Relaxed surfaces of AuTh4As3 (R-3m)

Miller indices refer to the conventional cell with roughly a = 4.2 Å, c = 42.5 Å. A slab's termination, or an adsorbate's site, needn't be the most stable one. Unless it was free, the lattice is the bulk crystal's, which may come from another functional.

A (01-18) slab (12 As, 4 Au and 16 Th atoms), relaxed in r2SCAN+rVV10:
32
Lattice="4.2159 0 0 0 17.1872 0 0 0 24.7276" pbc="T T F"
As 2.108 2.483 7.657
As 2.108 15.414 7.687
As 2.108 11.173 7.758
Th 0 0.361 7.944
Th 0 4.63 7.946
Au 2.108 6.836 7.928
Th 0 9.053 8.047
Th 0 13.299 8.022
As 0 0.427 10.822
Th 2.108 2.543 10.757
Th 2.108 15.49 10.803
Au 0 4.73 10.91
Th 2.108 6.947 10.927
As 0 9.077 10.942
Th 2.108 11.213 10.865
As 0 13.359 10.892
Th 0 0.54 13.801
Au 2.108 2.757 13.818
As 2.108 11.315 13.835
As 2.108 15.597 13.785
As 2.108 7.059 13.906
Th 0 9.184 13.924
Th 0 13.461 13.863
Th 0 4.944 13.971
Th 2.108 11.375 16.706
Th 2.108 15.621 16.68
Au 0 0.651 16.8
Th 2.108 2.857 16.781
Th 2.108 7.126 16.783
As 0 9.26 17.041
As 0 13.501 16.97
As 0 5.004 17.071

A (01-15) slab (24 As, 8 Au and 32 Th atoms), relaxed in r2SCAN+rVV10:
64
Lattice="4.2159 0 0 0 30.8307 0 0 0 29.0383" pbc="T T F"
Au 0 30.66 7.795
As 2.108 10.981 8.43
Th 0 12.95 8.398
Th 2.108 28.594 8.459
As 0 26.542 8.602
Th 0 9.049 9.21
Th 2.108 24.572 9.33
As 2.108 6.935 9.366
As 0 22.457 9.424
Th 0 4.964 10.071
Th 2.108 20.472 10.089
As 2.108 2.863 10.249
As 0 18.355 10.174
Th 0 0.744 10.721
Th 2.108 16.292 10.726
Au 0 14.161 10.982
Au 2.108 29.481 11.198
Th 2.108 11.88 11.463
Th 0 27.309 11.653
As 0 9.768 11.997
As 2.108 25.215 12.143
Th 2.108 7.655 12.409
Th 0 23.106 12.485
As 0 5.567 12.87
As 2.108 21.01 12.902
Th 0 18.895 13.231
Th 2.108 3.46 13.27
As 2.108 16.79 13.608
As 0 1.382 13.665
Th 0 14.684 13.987
Th 2.108 30.143 14.153
Au 2.108 12.515 14.418
Au 0 27.966 14.621
Th 0 10.338 14.885
Th 2.108 25.797 15.051
As 2.108 8.268 15.374
As 0 23.691 15.431
Th 0 6.19 15.768
Th 2.108 21.586 15.807
As 0 19.471 16.136
As 2.108 4.083 16.169
Th 0 1.995 16.63
Th 2.108 17.376 16.554
As 0 15.266 16.895
As 2.108 30.713 17.041
Th 2.108 13.172 17.386
Th 0 28.602 17.575
Au 0 11.001 17.84
Au 2.108 26.321 18.056
Th 2.108 8.907 18.317
Th 0 24.189 18.312
As 0 6.787 18.789
Th 0 20.009 18.949
As 2.108 22.126 18.864
Th 2.108 4.686 18.967
As 2.108 18.024 19.614
As 0 2.715 19.672
Th 0 15.909 19.708
Th 2.108 0.601 19.828
As 2.108 13.939 20.437
Th 0 11.887 20.579
Th 2.108 27.531 20.64
As 0 29.5 20.609
Au 2.108 9.821 21.243

A (0 1 -1 11) slab (24 As, 8 Au and 32 Th atoms), relaxed in r2SCAN+rVV10:
64
Lattice="4.2159 0 0 0 38.9782 0 0 0 26.2336" pbc="T T F"
Au 0 0.243 7.907
As 0 4.412 8.331
As 2.108 23.881 8.318
Th 2.108 2.352 8.415
Th 0 21.829 8.52
Th 2.108 6.415 9.005
As 0 8.555 9.027
Th 0 25.885 8.986
As 2.108 28.029 9.003
Th 2.108 10.591 9.648
As 0 12.718 9.729
Th 0 30.057 9.661
As 2.108 32.18 9.749
Th 2.108 14.798 10.18
Th 0 34.277 10.189
Au 0 17.013 10.397
Au 2.108 36.474 10.389
Th 2.108 19.208 10.756
Th 0 38.633 10.815
As 2.108 1.741 11.212
As 0 21.238 11.279
Th 0 3.888 11.42
Th 2.108 23.37 11.415
As 0 25.477 11.85
As 2.108 5.994 11.859
Th 0 8.111 12.107
Th 2.108 27.597 12.078
As 2.108 10.213 12.493
As 0 29.685 12.523
Th 0 12.337 12.84
Th 2.108 31.807 12.853
Au 2.108 14.489 13.112
Au 0 33.947 13.122
Th 0 16.628 13.38
Th 2.108 36.099 13.393
As 2.108 18.75 13.711
As 0 38.223 13.741
Th 2.108 1.346 14.126
Th 0 20.839 14.155
As 0 3.463 14.375
As 2.108 22.958 14.384
Th 2.108 5.569 14.814
Th 0 25.065 14.819
As 0 7.716 15.022
As 2.108 27.198 14.954
Th 2.108 9.802 15.419
Th 0 29.227 15.478
Au 0 11.962 15.845
Au 2.108 31.422 15.836
Th 2.108 14.158 16.045
Th 0 33.638 16.054
As 0 16.255 16.484
As 2.108 35.717 16.505
Th 2.108 18.378 16.573
Th 0 37.844 16.586
As 2.108 0.902 17.207
Th 0 3.042 17.228
As 0 20.407 17.23
Th 2.108 22.551 17.248
Th 2.108 26.606 17.714
Th 0 7.105 17.818
As 2.108 5.045 17.903
As 0 24.555 17.916
Au 2.108 9.215 18.326

A (0001) slab (3 As, 1 Au and 4 Th atoms), relaxed in r2SCAN+rVV10 with the first 4 atoms held:
8
Lattice="4.2159 0 0 -2.108 3.6511 0 0 0 27.9413" pbc="T T F"
Th 0 2.434 11.29
As 0 0 13.05
Th 2.108 1.217 14.809
As 0 2.434 16.544
Th 0 0 7.955
As 2.108 1.217 9.577
Th 0 0 18.235
Au 2.108 1.217 19.973
